Relaxed structures: Pb(111) on In2O3(110) (bixbyite structure)

The metal film is strained to fit the substrate, and the learned potential PET-MAD placed it. DFT then relaxed the substrate's upper half and the film's two nearest planes, with the rest of the film rigid.

The strained film alone (60 Pb atoms), relaxed in r2SCAN+rVV10:
60
Lattice="8.7716 0 0 2.9239 16.5399 0 0 0 35.9847" pbc="T T F"
Pb 7.038 0.746 20.845
Pb 9.398 14.071 20.931
Pb 6.871 16.223 20.86
Pb 4.553 2.869 21.649
Pb 7.642 4.008 21.588
Pb 2.022 5.188 21.62
Pb 5.138 6.266 21.595
Pb 8.26 7.392 21.557
Pb 2.624 8.524 21.599
Pb 5.733 9.648 21.606
Pb 8.859 10.772 21.553
Pb 6.348 13.017 21.629
Pb 1.411 1.843 21.672
Pb 3.179 11.906 21.683
Pb 3.697 15.171 21.684
Pb 8.784 15.926 23.555
Pb 8.267 12.66 24.329
Pb 6.463 2.595 24.391
Pb 0.813 3.747 24.428
Pb 7.047 5.957 24.374
Pb 1.4 7.079 24.388
Pb 4.528 8.191 24.403
Pb 7.647 9.309 24.384
Pb 1.988 10.395 24.412
Pb 0.194 0.431 24.464
Pb 3.364 1.524 24.52
Pb 3.93 4.866 24.461
Pb 5.107 11.523 24.488
Pb 2.561 13.748 24.487
Pb 5.78 14.828 24.5
Pb 2.038 0.082 27.491
Pb 5.157 1.184 27.491
Pb 8.276 2.287 27.491
Pb 2.623 3.39 27.491
Pb 5.742 4.492 27.491
Pb 8.861 5.595 27.491
Pb 3.208 6.698 27.491
Pb 6.327 7.8 27.491
Pb 9.445 8.903 27.491
Pb 3.792 10.005 27.491
Pb 6.911 11.108 27.491
Pb 10.03 12.211 27.491
Pb 4.377 13.313 27.491
Pb 7.496 14.416 27.491
Pb 10.615 15.519 27.491
Pb 7.041 0.817 30.351
Pb 1.389 1.919 30.351
Pb 4.507 3.022 30.351
Pb 7.626 4.125 30.351
Pb 1.973 5.227 30.351
Pb 5.092 6.33 30.351
Pb 8.211 7.433 30.351
Pb 2.558 8.535 30.351
Pb 5.677 9.638 30.351
Pb 8.796 10.741 30.351
Pb 3.143 11.843 30.351
Pb 6.262 12.946 30.351
Pb 9.38 14.049 30.351
Pb 3.728 15.151 30.351
Pb 6.846 16.254 30.351

The substrate's slab alone (64 In and 96 O atoms), relaxed in r2SCAN+rVV10:
160
Lattice="8.7716 0 0 2.9239 16.5399 0 0 0 35.9847" pbc="T T F"
O 6.474 0.1 5.5
O 3.55 8.37 5.5
O 3.742 2.054 5.558
O 9.59 10.324 5.558
O 8.435 2.392 5.707
O 6.102 5.756 5.714
O 5.511 10.662 5.707
O 3.178 14.026 5.714
In 1.669 1.827 5.794
In 7.517 10.097 5.794
In 7.316 4.133 5.922
In 10.224 8.248 5.914
In 4.392 12.403 5.922
In 7.3 16.518 5.914
O 2.006 6.178 6.046
O 8.055 8.102 6.023
O 7.853 14.448 6.046
O 5.131 16.372 6.023
In 4.131 6.4 6.093
In 9.979 14.67 6.093
In 7.132 1.166 7.237
In 4.208 9.436 7.237
O 8.353 5.175 7.426
O 5.429 13.445 7.426
O 1.941 2.932 7.524
O 6.291 3.176 7.482
In 7.106 6.943 7.495
O 7.789 11.202 7.524
O 3.367 11.446 7.482
In 4.182 15.213 7.495
In 4.176 2.817 7.577
In 10.024 11.087 7.577
O 3.883 4.915 7.729
O 5.048 7.526 7.733
O 9.731 13.185 7.729
O 10.895 15.795 7.733
O 5.008 0.78 7.807
In 1.675 5.075 7.827
O 2.084 9.05 7.807
In 7.523 13.345 7.827
O 7.91 8.266 9.02
O 4.986 16.536 9.02
O 8.08 1.842 9.082
O 5.156 10.112 9.082
In 7.514 3.982 9.168
In 4.59 12.252 9.168
O 2.256 6.555 9.336
O 8.103 14.825 9.336
In 1.457 2.078 9.428
O 6.542 5.849 9.417
In 4.402 6.202 9.388
In 7.304 10.348 9.428
O 3.618 14.119 9.417
In 10.25 14.472 9.388
In 4.179 0.147 9.639
In 10.027 8.417 9.639
O 3.604 2.296 9.661
O 0.834 4.162 9.713
O 9.451 10.566 9.661
O 6.682 12.432 9.713
In 7.118 7.364 10.9
In 4.194 15.634 10.9
O 6.711 3.374 11.035
O 3.786 4.893 11.02
O 3.787 11.644 11.035
O 9.634 13.163 11.02
O 4.91 7.481 11.066
O 10.757 15.751 11.066
In 7.508 1.314 11.177
In 1.66 5.449 11.177
In 4.584 9.584 11.177
In 7.508 13.719 11.177
O 5.421 0.905 11.279
O 0.954 1.244 11.336
O 9.199 7.261 11.34
O 2.497 9.175 11.279
O 6.802 9.514 11.336
O 6.275 15.531 11.34
In 4.584 2.961 11.419
In 10.431 11.231 11.419
O 9.461 4.238 12.645
O 6.537 12.508 12.645
In 4.58 6.062 12.721
O 6.801 6.225 12.682
In 10.428 14.332 12.721
O 3.877 14.495 12.682
O 3.357 1.909 12.915
O 9.205 10.179 12.915
In 4.393 0.001 12.972
In 7.31 4.125 12.992
O 2.493 6.359 13.011
In 1.469 8.271 12.972
In 4.386 12.395 12.992
O 8.341 14.629 13.011
O 7.836 2.024 13.232
In 1.277 2.2 13.239
O 4.912 10.294 13.232
In 7.125 10.47 13.239
O 5.159 4.016 13.294
O 2.235 12.286 13.294
In 1.253 5.303 14.493
In 7.101 13.573 14.493
O 5.442 1.015 14.608
O 4.888 7.039 14.588
O 9.19 7.38 14.648
O 2.518 9.285 14.608
O 10.735 15.309 14.588
O 6.266 15.65 14.648
In 7.11 6.954 14.708
In 4.186 15.224 14.708
In 4.195 2.824 14.766
In 10.043 11.094 14.766
O 0.964 0.797 14.923
O 2.084 3.379 14.934
O 7.912 4.886 14.935
O 6.811 9.067 14.923
O 7.932 11.649 14.934
O 4.989 13.156 14.935
In 7.529 0.892 14.988
In 4.605 9.162 14.988
O 5.058 4.145 16.221
O 2.267 6.028 16.187
O 10.906 12.415 16.221
O 8.115 14.298 16.187
In 1.681 8.144 16.315
In 7.529 16.414 16.315
O 8.134 2.448 16.478
O 5.21 10.718 16.478
O 3.623 1.718 16.621
In 1.497 2.081 16.639
In 4.393 6.211 16.571
O 9.471 9.989 16.621
In 7.345 10.351 16.639
In 10.241 14.481 16.571
O 6.525 6.461 16.749
O 3.601 14.731 16.749
O 6.716 0.005 16.906
In 7.13 4.295 16.88
O 3.792 8.275 16.906
In 4.206 12.565 16.88
In 4.173 3.344 18.049
In 10.021 11.614 18.049
In 7.538 1.372 18.214
O 2.065 3.37 18.191
In 1.688 5.436 18.195
O 9.752 7.514 18.23
In 4.614 9.642 18.214
O 7.913 11.64 18.191
In 7.535 13.706 18.195
O 6.829 15.784 18.23
O 0.737 0.693 18.341
In 7.713 7.217 18.274
O 6.585 8.963 18.341
In 4.789 15.486 18.274
O 8.336 5.19 18.39
O 5.412 13.46 18.39
O 6.17 2.869 18.511
O 3.828 5.439 18.485
O 3.246 11.139 18.511
O 9.675 13.709 18.485

The strained film alone (60 Pb atoms), relaxed in r2SCAN+rVV10:
60
Lattice="8.7716 0 0 2.9239 16.5399 0 0 0 35.9847" pbc="T T F"
Pb 2.194 0.559 20.339
Pb 5.313 1.661 20.339
Pb 8.431 2.764 20.339
Pb 2.779 3.867 20.339
Pb 5.897 4.97 20.339
Pb 9.016 6.072 20.339
Pb 3.363 7.175 20.339
Pb 6.482 8.277 20.339
Pb 9.601 9.38 20.339
Pb 3.948 10.483 20.339
Pb 7.067 11.585 20.339
Pb 10.186 12.688 20.339
Pb 4.533 13.791 20.339
Pb 7.652 14.893 20.339
Pb 10.771 15.996 20.339
Pb 4.171 0.231 23.175
Pb 7.29 1.334 23.175
Pb 1.637 2.436 23.175
Pb 4.756 3.539 23.175
Pb 7.874 4.642 23.175
Pb 2.222 5.744 23.175
Pb 5.34 6.847 23.175
Pb 8.459 7.949 23.175
Pb 2.806 9.052 23.175
Pb 5.925 10.155 23.175
Pb 9.044 11.258 23.175
Pb 3.391 12.36 23.175
Pb 6.51 13.463 23.175
Pb 9.629 14.566 23.175
Pb 3.976 15.668 23.175
Pb 0.354 0.919 26.3
Pb 3.472 2.022 26.3
Pb 6.591 3.125 26.3
Pb 0.938 4.227 26.3
Pb 4.057 5.33 26.3
Pb 7.176 6.433 26.3
Pb 1.523 7.535 26.3
Pb 4.642 8.638 26.3
Pb 7.761 9.741 26.3
Pb 2.108 10.843 26.3
Pb 5.227 11.946 26.3
Pb 8.345 13.049 26.3
Pb 2.693 14.151 26.3
Pb 5.811 15.254 26.3
Pb 8.93 16.357 26.3
Pb 2.238 0.552 29.16
Pb 5.357 1.655 29.16
Pb 8.475 2.757 29.16
Pb 2.823 3.86 29.16
Pb 5.941 4.963 29.16
Pb 9.06 6.065 29.16
Pb 3.407 7.168 29.16
Pb 6.526 8.271 29.16
Pb 9.645 9.373 29.16
Pb 3.992 10.476 29.16
Pb 7.111 11.579 29.16
Pb 10.23 12.681 29.16
Pb 4.577 13.784 29.16
Pb 7.696 14.886 29.16
Pb 10.815 15.989 29.16
